Relaxed structures from a DFT study of Ti at the coincidence interface of Mo(110) with Ta-terminated WC-type TaN(0001)

They can include metastable forms and reference structures, such as a clean host or a free molecule. Learned potentials proposed many of the starting structures, and made any amorphous part.

A slab (Mo90N42Ta56Ti), relaxed in r2SCAN with the first 43 atoms held:
189
Lattice="0 7.7175 0 -13.6428 0 0 0 0 35.09" pbc="T T F"
N -2.921 0.584 13.675
N -5.828 1.098 13.682
N -8.746 1.564 13.696
N -11.68 2.104 13.707
N -0.978 2.755 13.675
N -3.889 3.339 13.678
N -6.8 3.826 13.684
N -9.723 4.302 13.704
N -12.662 4.89 13.697
N -1.952 5.534 13.675
N -4.857 6.083 13.681
N -7.773 6.551 13.688
N -10.701 7.053 13.709
N 0 7.683 13.682
Ta -1.297 1.133 15.141
Ta -12.984 3.204 15.148
Ta -2.275 3.939 15.149
Ta -0.32 6.031 15.143
Ta -11.999 0.39 15.154
Ta -4.219 1.757 15.163
Ta -7.124 2.152 15.162
Ta -10.029 2.562 15.171
Ta -5.192 4.478 15.163
Ta -8.088 4.849 15.164
Ta -11.01 5.319 15.166
Ta -3.247 6.723 15.158
Ta -6.16 7.177 15.162
Ta -9.056 7.554 15.168
Mo -5.319 0.777 17.499
Mo -13.533 0.854 17.535
Mo -8.064 0.914 17.482
Mo -10.793 0.975 17.549
Mo -6.231 3.389 17.485
Mo -0.805 3.413 17.541
Mo -8.98 3.528 17.492
Mo -4.416 5.9 17.528
Mo -7.147 6.01 17.481
Mo -9.89 6.125 17.516
Mo -2.626 0.784 17.587
Mo -3.522 3.332 17.566
Mo -11.696 3.512 17.573
Mo -12.614 6.034 17.56
Mo -1.721 5.962 17.573
Ti -7.546 0.318 4.465
Ta -12.008 0.515 6.502
Ta -1.286 1.079 6.497
Ta -4.202 1.626 6.479
Ta -7.138 2.184 6.52
Ta -10.05 2.722 6.486
Ta -12.968 3.281 6.5
Ta -2.257 3.823 6.499
Ta -5.19 4.377 6.493
Ta -8.102 4.927 6.468
Ta -11.036 5.471 6.501
Ta -0.312 6.032 6.502
Ta -3.234 6.58 6.494
Ta -6.135 7.106 6.539
Ta -9.129 7.664 6.55
N -2.907 0.524 7.959
N -5.83 1.075 7.967
N -8.758 1.623 7.973
N -11.686 2.167 7.967
N -0.962 2.725 7.966
N -3.882 3.275 7.959
N -6.804 3.843 7.97
N -9.737 4.367 7.962
N -12.657 4.921 7.972
N -1.933 5.484 7.965
N -4.832 6.015 7.981
N -7.785 6.572 7.968
N -10.741 7.115 7.992
N -13.632 7.684 7.968
Ta -12.011 0.507 9.384
Ta -1.289 1.07 9.376
Ta -4.212 1.624 9.373
Ta -7.135 2.169 9.384
Ta -10.058 2.709 9.382
Ta -12.983 3.265 9.38
Ta -2.262 3.827 9.375
Ta -5.184 4.377 9.379
Ta -8.111 4.921 9.377
Ta -11.036 5.462 9.386
Ta -0.315 6.026 9.378
Ta -3.234 6.586 9.376
Ta -6.159 7.132 9.387
Ta -9.087 7.672 9.393
N -2.913 0.534 10.818
N -5.834 1.075 10.823
N -8.758 1.603 10.832
N -11.682 2.154 10.83
N -0.964 2.729 10.821
N -3.887 3.288 10.817
N -6.809 3.824 10.824
N -9.733 4.354 10.831
N -12.658 4.916 10.827
N -1.938 5.491 10.819
N -4.858 6.041 10.821
N -7.783 6.569 10.828
N -10.71 7.11 10.834
N -13.633 7.681 10.823
Ta -12.009 0.488 12.273
Ta -1.293 1.083 12.261
Ta -4.214 1.648 12.264
Ta -7.134 2.166 12.27
Ta -10.059 2.684 12.276
Ta -12.984 3.258 12.269
Ta -2.267 3.85 12.262
Ta -5.187 4.397 12.267
Ta -8.109 4.907 12.271
Ta -11.035 5.44 12.276
Ta -0.317 6.03 12.265
Ta -3.241 6.611 12.264
Ta -6.16 7.142 12.268
Ta -9.084 7.651 12.276
Mo -4.435 2.128 19.746
Mo -9.877 2.176 19.734
Mo -7.156 2.155 19.708
Mo -10.791 4.75 19.747
Mo -8.063 4.739 19.711
Mo -5.343 4.708 19.73
Mo -8.97 7.318 19.721
Mo -6.25 7.289 19.715
Mo -1.695 2.132 19.784
Mo -12.62 2.168 19.781
Mo -13.527 4.729 19.797
Mo -2.607 4.699 19.769
Mo -11.707 7.32 19.761
Mo -3.522 7.27 19.759
Mo -0.788 7.288 19.798
Mo -13.52 0.868 21.991
Mo -10.789 0.876 21.974
Mo -8.068 0.872 21.955
Mo -5.346 0.859 21.962
Mo -2.619 0.862 21.989
Mo -11.696 3.445 21.983
Mo -8.974 3.448 21.959
Mo -6.254 3.436 21.956
Mo -3.528 3.43 21.98
Mo -0.793 3.44 21.993
Mo -12.606 6.014 21.989
Mo -9.882 6.023 21.966
Mo -7.161 6.013 21.953
Mo -4.436 6.001 21.971
Mo -1.708 6.011 21.993
Mo -12.611 2.155 24.213
Mo -9.881 2.156 24.203
Mo -7.157 2.157 24.198
Mo -4.433 2.158 24.204
Mo -1.7 2.156 24.215
Mo -13.521 4.728 24.214
Mo -10.791 4.728 24.208
Mo -8.064 4.73 24.198
Mo -5.342 4.73 24.2
Mo -2.612 4.728 24.213
Mo -11.701 7.301 24.212
Mo -8.972 7.302 24.199
Mo -6.25 7.302 24.199
Mo -3.523 7.302 24.209
Mo -0.789 7.3 24.215
Mo -10.789 0.87 26.447
Mo -8.065 0.871 26.44
Mo -5.341 0.869 26.443
Mo -2.614 0.87 26.449
Mo -11.699 3.442 26.45
Mo -8.973 3.443 26.442
Mo -6.249 3.442 26.441
Mo -3.524 3.443 26.447
Mo -9.881 6.015 26.445
Mo -7.157 6.015 26.439
Mo -4.433 6.015 26.445
Mo -13.522 0.87 26.452
Mo -0.791 3.442 26.452
Mo -12.611 6.015 26.451
Mo -1.703 6.015 26.451
Mo -12.612 2.154 28.574
Mo -9.881 2.153 28.572
Mo -7.156 2.157 28.57
Mo -4.43 2.162 28.573
Mo -1.7 2.161 28.575
Mo -13.523 4.729 28.575
Mo -10.79 4.725 28.573
Mo -8.064 4.727 28.57
Mo -5.339 4.734 28.571
Mo -2.61 4.734 28.574
Mo -11.701 7.298 28.573
Mo -8.972 7.298 28.571
Mo -6.247 7.304 28.57
Mo -3.52 7.307 28.574
Mo -0.79 7.304 28.575

A slab (Mo89N42Ta56Ti), relaxed in r2SCAN with the first 43 atoms held:
188
Lattice="0 7.7175 0 -13.6428 0 0 0 0 35.09" pbc="T T F"
N -2.921 0.584 13.675
N -5.828 1.098 13.682
N -8.746 1.564 13.696
N -11.68 2.104 13.707
N -0.978 2.755 13.675
N -3.889 3.339 13.678
N -6.8 3.826 13.684
N -9.723 4.302 13.704
N -12.662 4.89 13.697
N -1.952 5.534 13.675
N -4.857 6.083 13.681
N -7.773 6.551 13.688
N -10.701 7.053 13.709
N 0 7.683 13.682
Ta -1.297 1.133 15.141
Ta -12.984 3.204 15.148
Ta -2.275 3.939 15.149
Ta -0.32 6.031 15.143
Ta -11.999 0.39 15.154
Ta -4.219 1.757 15.163
Ta -7.124 2.152 15.162
Ta -10.029 2.562 15.171
Ta -5.192 4.478 15.163
Ta -8.088 4.849 15.164
Ta -11.01 5.319 15.166
Ta -3.247 6.723 15.158
Ta -6.16 7.177 15.162
Ta -9.056 7.554 15.168
Mo -5.319 0.777 17.499
Mo -13.533 0.854 17.535
Mo -8.064 0.914 17.482
Mo -10.793 0.975 17.549
Mo -6.231 3.389 17.485
Mo -0.805 3.413 17.541
Mo -8.98 3.528 17.492
Mo -4.416 5.9 17.528
Mo -7.147 6.01 17.481
Mo -9.89 6.125 17.516
Mo -2.626 0.784 17.587
Mo -3.522 3.332 17.566
Mo -11.696 3.512 17.573
Mo -12.614 6.034 17.56
Mo -1.721 5.962 17.573
Ta -12.003 0.514 6.506
Ta -1.284 1.071 6.501
Ta -4.21 1.624 6.5
Ta -7.134 2.171 6.505
Ta -10.056 2.718 6.508
Ta -12.978 3.272 6.505
Ta -2.259 3.829 6.5
Ta -5.185 4.379 6.502
Ta -8.108 4.925 6.506
Ta -11.029 5.474 6.507
Ta -0.309 6.03 6.503
Ta -3.235 6.586 6.5
Ta -6.16 7.134 6.503
Ta -9.082 7.68 6.507
N -2.911 0.524 7.968
N -5.835 1.071 7.971
N -8.758 1.614 7.976
N -11.68 2.165 7.975
N -0.961 2.725 7.97
N -3.886 3.28 7.968
N -6.809 3.824 7.972
N -9.732 4.369 7.977
N -12.655 4.924 7.974
N -1.936 5.484 7.969
N -4.86 6.035 7.969
N -7.784 6.577 7.974
N -10.706 7.125 7.976
N -13.629 7.683 7.971
Ta -12.007 0.506 9.383
Ta -1.288 1.07 9.376
Ta -4.213 1.625 9.376
Ta -7.136 2.166 9.381
Ta -10.059 2.708 9.386
Ta -12.982 3.266 9.381
Ta -2.263 3.829 9.376
Ta -5.187 4.379 9.378
Ta -8.11 4.918 9.383
Ta -11.033 5.465 9.385
Ta -0.314 6.027 9.379
Ta -3.238 6.587 9.376
Ta -6.162 7.132 9.379
Ta -9.085 7.671 9.385
N -2.913 0.534 10.819
N -5.835 1.074 10.823
N -8.758 1.602 10.832
N -11.682 2.153 10.831
N -0.964 2.729 10.821
N -3.887 3.29 10.819
N -6.809 3.822 10.826
N -9.733 4.354 10.833
N -12.657 4.916 10.827
N -1.939 5.491 10.819
N -4.861 6.042 10.821
N -7.783 6.57 10.829
N -10.707 7.111 10.833
N -13.632 7.681 10.823
Ta -12.009 0.488 12.272
Ta -1.292 1.083 12.262
Ta -4.215 1.648 12.265
Ta -7.134 2.166 12.27
Ta -10.059 2.683 12.277
Ta -12.984 3.258 12.269
Ta -2.267 3.85 12.262
Ta -5.188 4.398 12.267
Ta -8.109 4.907 12.272
Ta -11.034 5.44 12.276
Ta -0.317 6.03 12.265
Ta -3.241 6.611 12.264
Ta -6.16 7.142 12.268
Ta -9.084 7.651 12.275
Mo -4.433 2.13 19.745
Mo -9.876 2.179 19.733
Mo -7.153 2.159 19.708
Mo -8.062 4.742 19.708
Mo -5.34 4.71 19.73
Mo -10.788 4.754 19.745
Mo -8.966 7.322 19.722
Mo -6.247 7.291 19.714
Mo -1.694 2.135 19.785
Mo -12.617 2.172 19.777
Mo -13.527 4.731 19.797
Mo -2.606 4.702 19.768
Mo -11.706 7.323 19.762
Mo -3.521 7.273 19.759
Mo -0.787 7.293 19.797
Mo -13.519 0.874 21.993
Mo -10.785 0.883 21.972
Mo -8.065 0.877 21.951
Mo -5.341 0.865 21.963
Mo -2.615 0.868 21.992
Mo -6.251 3.441 21.952
Mo -3.523 3.437 21.986
Mo -0.788 3.448 21.989
Mo -11.693 3.45 21.981
Mo -8.97 3.454 21.957
Mo -12.601 6.022 21.985
Mo -9.878 6.028 21.964
Mo -7.155 6.018 21.955
Mo -4.431 6.008 21.974
Mo -1.704 6.018 21.994
Mo -12.606 2.162 24.21
Mo -9.877 2.165 24.199
Mo -7.146 2.169 24.2
Mo -4.43 2.169 24.203
Mo -1.698 2.158 24.221
Mo -13.52 4.733 24.216
Mo -10.783 4.737 24.204
Mo -8.057 4.74 24.194
Mo -5.333 4.744 24.207
Mo -2.603 4.734 24.212
Mo -11.696 7.308 24.208
Mo -8.965 7.312 24.195
Mo -6.245 7.314 24.196
Mo -3.517 7.31 24.208
Mo -0.782 7.306 24.213
Mo -13.513 0.882 26.448
Mo -10.782 0.879 26.441
Mo -8.059 0.881 26.429
Mo -2.605 0.886 26.439
Mo -8.964 3.45 26.438
Mo -6.247 3.448 26.432
Mo -11.694 3.456 26.445
Mo -3.517 3.453 26.443
Mo -0.779 3.457 26.444
Mo -12.602 6.024 26.44
Mo -9.875 6.026 26.439
Mo -7.152 6.023 26.435
Mo -4.427 6.02 26.435
Mo -5.323 0.87 26.457
Mo -1.706 6.035 26.465
Mo -12.606 2.184 28.567
Mo -9.872 2.155 28.562
Mo -7.153 2.169 28.572
Mo -4.447 2.204 28.569
Mo -1.707 2.161 28.562
Mo -13.511 4.74 28.577
Mo -10.783 4.747 28.562
Mo -8.054 4.721 28.564
Mo -2.576 4.713 28.571
Mo -5.317 4.755 28.558
Mo -11.696 7.314 28.565
Mo -8.962 7.306 28.563
Mo -6.28 7.316 28.567
Mo -0.741 7.315 28.57
Ti -3.513 7.317 28.673

A slab (Mo89N42Ta56Ti), relaxed in r2SCAN with the first 43 atoms held:
188
Lattice="0 7.7175 0 -13.6428 0 0 0 0 35.09" pbc="T T F"
N -2.921 0.584 13.675
N -5.828 1.098 13.682
N -8.746 1.564 13.696
N -11.68 2.104 13.707
N -0.978 2.755 13.675
N -3.889 3.339 13.678
N -6.8 3.826 13.684
N -9.723 4.302 13.704
N -12.662 4.89 13.697
N -1.952 5.534 13.675
N -4.857 6.083 13.681
N -7.773 6.551 13.688
N -10.701 7.053 13.709
N 0 7.683 13.682
Ta -1.297 1.133 15.141
Ta -12.984 3.204 15.148
Ta -2.275 3.939 15.149
Ta -0.32 6.031 15.143
Ta -11.999 0.39 15.154
Ta -4.219 1.757 15.163
Ta -7.124 2.152 15.162
Ta -10.029 2.562 15.171
Ta -5.192 4.478 15.163
Ta -8.088 4.849 15.164
Ta -11.01 5.319 15.166
Ta -3.247 6.723 15.158
Ta -6.16 7.177 15.162
Ta -9.056 7.554 15.168
Mo -5.319 0.777 17.499
Mo -13.533 0.854 17.535
Mo -8.064 0.914 17.482
Mo -10.793 0.975 17.549
Mo -6.231 3.389 17.485
Mo -0.805 3.413 17.541
Mo -8.98 3.528 17.492
Mo -4.416 5.9 17.528
Mo -7.147 6.01 17.481
Mo -9.89 6.125 17.516
Mo -2.626 0.784 17.587
Mo -3.522 3.332 17.566
Mo -11.696 3.512 17.573
Mo -12.614 6.034 17.56
Mo -1.721 5.962 17.573
Ta -12.003 0.514 6.506
Ta -1.284 1.071 6.501
Ta -4.21 1.624 6.501
Ta -7.134 2.17 6.505
Ta -10.056 2.718 6.508
Ta -12.978 3.272 6.504
Ta -2.26 3.829 6.5
Ta -5.185 4.379 6.502
Ta -8.108 4.925 6.506
Ta -11.029 5.474 6.507
Ta -0.309 6.03 6.503
Ta -3.235 6.586 6.5
Ta -6.16 7.134 6.503
Ta -9.082 7.68 6.507
N -2.911 0.523 7.968
N -5.835 1.071 7.971
N -8.758 1.614 7.976
N -11.68 2.165 7.975
N -0.961 2.725 7.97
N -3.886 3.28 7.968
N -6.809 3.824 7.972
N -9.732 4.368 7.977
N -12.655 4.924 7.974
N -1.936 5.484 7.969
N -4.86 6.035 7.969
N -7.784 6.577 7.974
N -10.706 7.125 7.976
N -13.629 7.683 7.971
Ta -12.007 0.506 9.383
Ta -1.288 1.07 9.376
Ta -4.213 1.625 9.377
Ta -7.136 2.166 9.381
Ta -10.059 2.708 9.386
Ta -12.982 3.266 9.381
Ta -2.263 3.829 9.376
Ta -5.187 4.379 9.378
Ta -8.111 4.918 9.383
Ta -11.033 5.465 9.385
Ta -0.314 6.027 9.379
Ta -3.238 6.587 9.376
Ta -6.162 7.132 9.379
Ta -9.085 7.671 9.385
N -2.913 0.534 10.819
N -5.835 1.074 10.823
N -8.758 1.602 10.832
N -11.682 2.153 10.831
N -0.964 2.729 10.821
N -3.887 3.29 10.819
N -6.809 3.822 10.825
N -9.733 4.354 10.833
N -12.657 4.916 10.827
N -1.939 5.491 10.819
N -4.861 6.042 10.821
N -7.783 6.57 10.829
N -10.707 7.11 10.833
N -13.632 7.681 10.823
Ta -12.009 0.488 12.272
Ta -1.292 1.083 12.262
Ta -4.215 1.648 12.265
Ta -7.134 2.166 12.27
Ta -10.059 2.683 12.277
Ta -12.984 3.258 12.269
Ta -2.267 3.85 12.262
Ta -5.188 4.398 12.267
Ta -8.109 4.907 12.272
Ta -11.034 5.44 12.276
Ta -0.317 6.03 12.265
Ta -3.241 6.611 12.263
Ta -6.16 7.142 12.268
Ta -9.084 7.651 12.275
Mo -4.433 2.132 19.747
Mo -9.875 2.18 19.734
Mo -7.155 2.159 19.709
Mo -8.06 4.743 19.709
Mo -5.341 4.711 19.73
Mo -10.789 4.753 19.748
Mo -8.967 7.321 19.72
Mo -6.247 7.292 19.714
Mo -1.694 2.136 19.783
Mo -12.619 2.172 19.779
Mo -13.527 4.732 19.795
Mo -2.605 4.702 19.769
Mo -11.705 7.325 19.762
Mo -3.521 7.274 19.759
Mo -0.785 7.292 19.797
Mo -13.518 0.876 21.989
Mo -10.785 0.883 21.972
Mo -8.062 0.878 21.952
Mo -5.341 0.867 21.962
Mo -2.614 0.87 21.989
Mo -6.249 3.443 21.957
Mo -3.525 3.438 21.981
Mo -0.79 3.449 21.992
Mo -11.694 3.454 21.981
Mo -8.971 3.454 21.962
Mo -12.601 6.023 21.991
Mo -9.875 6.029 21.965
Mo -7.157 6.019 21.953
Mo -4.431 6.008 21.971
Mo -1.704 6.019 21.994
Mo -12.604 2.164 24.213
Mo -9.873 2.173 24.191
Mo -7.153 2.172 24.197
Mo -4.426 2.166 24.208
Mo -1.696 2.169 24.211
Mo -13.518 4.737 24.21
Mo -10.785 4.74 24.204
Mo -8.055 4.743 24.194
Mo -5.336 4.744 24.203
Mo -2.605 4.736 24.215
Mo -11.696 7.307 24.199
Mo -8.968 7.315 24.199
Mo -6.242 7.311 24.195
Mo -3.517 7.315 24.213
Mo -0.781 7.307 24.214
Mo -13.522 0.879 26.446
Ti -10.783 0.882 26.426
Mo -8.05 0.887 26.434
Mo -5.346 0.884 26.445
Mo -11.696 3.462 26.442
Mo -8.976 3.461 26.44
Mo -6.246 3.462 26.44
Mo -3.517 3.452 26.448
Mo -12.593 6.022 26.449
Mo -9.87 6.02 26.437
Mo -7.151 6.034 26.438
Mo -4.425 6.032 26.446
Mo -2.594 0.882 26.452
Mo -0.782 3.449 26.451
Mo -1.691 6.021 26.451
Mo -12.586 2.154 28.555
Mo -9.864 2.187 28.581
Mo -7.161 2.186 28.569
Mo -4.423 2.174 28.565
Mo -1.69 2.172 28.576
Mo -13.517 4.734 28.578
Mo -10.782 4.74 28.579
Mo -2.595 4.741 28.57
Mo -8.053 4.751 28.573
Mo -5.337 4.757 28.567
Mo -11.7 7.293 28.582
Mo -8.98 7.328 28.552
Mo -6.242 7.323 28.572
Mo -3.51 7.325 28.566
Mo -0.768 7.304 28.573

A slab (Mo90N42Ta56Ti, net moment 3.2 μB), relaxed in r2SCAN with the first 43 atoms held:
189
Lattice="0 7.7175 0 -13.6428 0 0 0 0 35.09" pbc="T T F"
N -2.921 0.584 13.675
N -5.828 1.098 13.682
N -8.746 1.564 13.696
N -11.68 2.104 13.707
N -0.978 2.755 13.675
N -3.889 3.339 13.678
N -6.8 3.826 13.684
N -9.723 4.302 13.704
N -12.662 4.89 13.697
N -1.952 5.534 13.675
N -4.857 6.083 13.681
N -7.773 6.551 13.688
N -10.701 7.053 13.709
N 0 7.683 13.682
Ta -1.297 1.133 15.141
Ta -12.984 3.204 15.148
Ta -2.275 3.939 15.149
Ta -0.32 6.031 15.143
Ta -11.999 0.39 15.154
Ta -4.219 1.757 15.163
Ta -7.124 2.152 15.162
Ta -10.029 2.562 15.171
Ta -5.192 4.478 15.163
Ta -8.088 4.849 15.164
Ta -11.01 5.319 15.166
Ta -3.247 6.723 15.158
Ta -6.16 7.177 15.162
Ta -9.056 7.554 15.168
Mo -5.319 0.777 17.499
Mo -13.533 0.854 17.535
Mo -8.064 0.914 17.482
Mo -10.793 0.975 17.549
Mo -6.231 3.389 17.485
Mo -0.805 3.413 17.541
Mo -8.98 3.528 17.492
Mo -4.416 5.9 17.528
Mo -7.147 6.01 17.481
Mo -9.89 6.125 17.516
Mo -2.626 0.784 17.587
Mo -3.522 3.332 17.566
Mo -11.696 3.512 17.573
Mo -12.614 6.034 17.56
Mo -1.721 5.962 17.573
Ti -2.607 2.137 4.429
Ta -12.003 0.509 6.502
Ta -1.267 1.05 6.526
Ta -4.244 1.612 6.525
Ta -7.137 2.172 6.5
Ta -10.058 2.722 6.503
Ta -12.974 3.271 6.484
Ta -2.259 3.851 6.52
Ta -5.183 4.384 6.482
Ta -8.1 4.928 6.502
Ta -11.028 5.469 6.505
Ta -0.309 6.026 6.498
Ta -3.235 6.584 6.476
Ta -6.165 7.128 6.498
Ta -9.085 7.682 6.505
N -2.913 0.52 7.962
N -5.861 1.064 7.98
N -8.76 1.614 7.972
N -11.677 2.164 7.968
N -0.956 2.725 7.964
N -3.888 3.283 7.964
N -6.814 3.825 7.965
N -9.733 4.368 7.973
N -12.652 4.921 7.966
N -1.931 5.504 7.973
N -4.864 6.034 7.958
N -7.785 6.575 7.972
N -10.704 7.125 7.973
N -13.607 7.667 7.981
Ta -12.004 0.505 9.384
Ta -1.286 1.07 9.383
Ta -4.214 1.626 9.383
Ta -7.139 2.166 9.382
Ta -10.06 2.708 9.384
Ta -12.981 3.265 9.377
Ta -2.263 3.832 9.381
Ta -5.187 4.38 9.374
Ta -8.111 4.917 9.382
Ta -11.032 5.463 9.384
Ta -0.311 6.026 9.381
Ta -3.238 6.59 9.373
Ta -6.164 7.13 9.38
Ta -9.085 7.67 9.384
N -2.914 0.533 10.819
N -5.837 1.074 10.824
N -8.758 1.602 10.831
N -11.682 2.154 10.83
N -0.963 2.729 10.821
N -3.888 3.291 10.82
N -6.808 3.823 10.824
N -9.733 4.354 10.833
N -12.657 4.915 10.826
N -1.939 5.493 10.82
N -4.861 6.042 10.819
N -7.783 6.57 10.828
N -10.707 7.11 10.832
N -13.63 7.68 10.825
Ta -12.009 0.488 12.272
Ta -1.292 1.083 12.262
Ta -4.215 1.649 12.265
Ta -7.134 2.166 12.27
Ta -10.059 2.683 12.277
Ta -12.984 3.258 12.268
Ta -2.267 3.85 12.262
Ta -5.188 4.398 12.265
Ta -8.109 4.907 12.272
Ta -11.034 5.44 12.276
Ta -0.317 6.03 12.266
Ta -3.241 6.611 12.263
Ta -6.161 7.142 12.268
Ta -9.084 7.651 12.275
Mo -4.436 2.127 19.747
Mo -9.878 2.175 19.734
Mo -7.157 2.154 19.708
Mo -10.791 4.749 19.747
Mo -8.064 4.738 19.711
Mo -5.344 4.707 19.73
Mo -8.97 7.317 19.721
Mo -6.25 7.288 19.715
Mo -1.695 2.131 19.784
Mo -12.62 2.167 19.781
Mo -13.528 4.728 19.797
Mo -2.608 4.698 19.769
Mo -11.708 7.319 19.761
Mo -3.523 7.269 19.759
Mo -0.789 7.287 19.798
Mo -13.522 0.866 21.992
Mo -10.79 0.874 21.975
Mo -8.069 0.87 21.955
Mo -5.347 0.857 21.962
Mo -2.62 0.86 21.989
Mo -11.697 3.443 21.983
Mo -8.976 3.446 21.959
Mo -6.255 3.434 21.956
Mo -3.529 3.428 21.981
Mo -0.795 3.438 21.993
Mo -12.607 6.012 21.989
Mo -9.883 6.021 21.966
Mo -7.163 6.011 21.954
Mo -4.438 5.999 21.971
Mo -1.709 6.009 21.993
Mo -12.613 2.153 24.213
Mo -9.883 2.153 24.203
Mo -7.158 2.155 24.198
Mo -4.435 2.155 24.204
Mo -1.702 2.153 24.215
Mo -13.523 4.725 24.214
Mo -10.793 4.726 24.209
Mo -8.066 4.727 24.198
Mo -5.343 4.728 24.201
Mo -2.613 4.726 24.213
Mo -11.703 7.298 24.212
Mo -8.974 7.299 24.199
Mo -6.252 7.3 24.199
Mo -3.525 7.299 24.209
Mo -0.791 7.298 24.215
Mo -10.791 0.866 26.448
Mo -8.067 0.867 26.441
Mo -5.343 0.866 26.443
Mo -2.616 0.867 26.449
Mo -11.702 3.439 26.45
Mo -8.975 3.44 26.443
Mo -6.251 3.439 26.441
Mo -3.526 3.439 26.447
Mo -9.883 6.012 26.445
Mo -7.159 6.012 26.44
Mo -4.435 6.011 26.445
Mo -13.524 0.866 26.453
Mo -0.793 3.439 26.452
Mo -12.613 6.012 26.452
Mo -1.705 6.012 26.451
Mo -9.883 2.15 28.573
Mo -12.614 2.151 28.574
Mo -7.158 2.153 28.57
Mo -4.432 2.159 28.573
Mo -1.702 2.157 28.575
Mo -13.525 4.726 28.575
Mo -10.793 4.722 28.573
Mo -8.066 4.724 28.571
Mo -5.341 4.73 28.572
Mo -2.612 4.731 28.575
Mo -11.703 7.295 28.573
Mo -8.975 7.295 28.572
Mo -6.25 7.301 28.571
Mo -3.522 7.304 28.574
Mo -0.792 7.3 28.575
